Relaxed crystal structures

HfNiGe (F-43m), relaxed in r2SCAN:
{"group": "F-43m", "cell": {"a": 5.819}, "sites": [["Hf", "4a", 0, 0, 0], ["Ge", "4b", 0.5, 0.5, 0.5], ["Ni", "4c", 0.25, 0.25, 0.25]]}

Hf2NiPdGe2 (P-4m2), relaxed in r2SCAN:
{"group": "P-4m2", "cell": {"a": 4.195, "c": 6.028}, "sites": [["Ni", "1a", 0, 0, 0], ["Pd", "1c", 0.5, 0.5, 0.5], ["Hf", "2g", 0, 0.5, 0.2349], ["Ge", "2g", 0, 0.5, 0.7586]]}

Hf3TiNi2Pd2Ge4 (Cmm2), relaxed in r2SCAN:
{"group": "Cmm2", "cell": {"a": 8.31, "b": 8.34, "c": 5.987}, "sites": [["Ti", "2a", 0, 0, 0.233], ["Hf", "2b", 0, 0.5, 0.2345], ["Hf", "4c", 0.25, 0.25, 0.7642], ["Ge", "2a", 0, 0, 0.7637], ["Ge", "2b", 0, 0.5, 0.7564], ["Ge", "4c", 0.25, 0.25, 0.241], ["Ni", "4e", 0, 0.245, 0.005], ["Pd", "4d", 0.2443, 0, 0.4947]]}

Hf3TiNi4Ge4 (P-43m), relaxed in r2SCAN:
{"group": "P-43m", "cell": {"a": 5.772}, "sites": [["Ti", "1a", 0, 0, 0], ["Hf", "3c", 0, 0.5, 0.5], ["Ge", "1b", 0.5, 0.5, 0.5], ["Ge", "3d", 0.5, 0, 0], ["Ni", "4e", 0.2445, 0.2445, 0.2445]]}

Hf3TiNi4Ge4 (Pm), relaxed in r2SCAN:
{"group": "Pm", "cell": {"a": 6.43, "b": 3.816, "c": 7.234, "beta": 90.24}, "sites": [["Ti", "1a", 0.025, 0, 0.187], ["Hf", "1a", 0.5237, 0, 0.3054], ["Hf", "1b", 0.9863, 0.5, 0.8104], ["Hf", "1b", 0.4823, 0.5, 0.6847], ["Ni", "1a", 0.1448, 0, 0.5595], ["Ni", "1a", 0.6478, 0, 0.9358], ["Ni", "1b", 0.8661, 0.5, 0.436], ["Ni", "1b", 0.3729, 0.5, 0.0585], ["Ge", "1a", 0.269, 0, 0.8899], ["Ge", "1a", 0.7706, 0, 0.6124], ["Ge", "1b", 0.7517, 0.5, 0.118], ["Ge", "1b", 0.2326, 0.5, 0.3738]]}

Hf3TiNi4Ge4 (I-42m), relaxed in r2SCAN:
{"group": "I-42m", "cell": {"a": 5.774, "c": 11.54}, "sites": [["Ti", "2a", 0, 0, 0], ["Hf", "2b", 0, 0, 0.5], ["Hf", "4d", 0, 0.5, 0.25], ["Ge", "4c", 0, 0.5, 0], ["Ge", "4e", 0, 0, 0.2489], ["Ni", "8i", 0.2438, 0.2438, 0.1222]]}
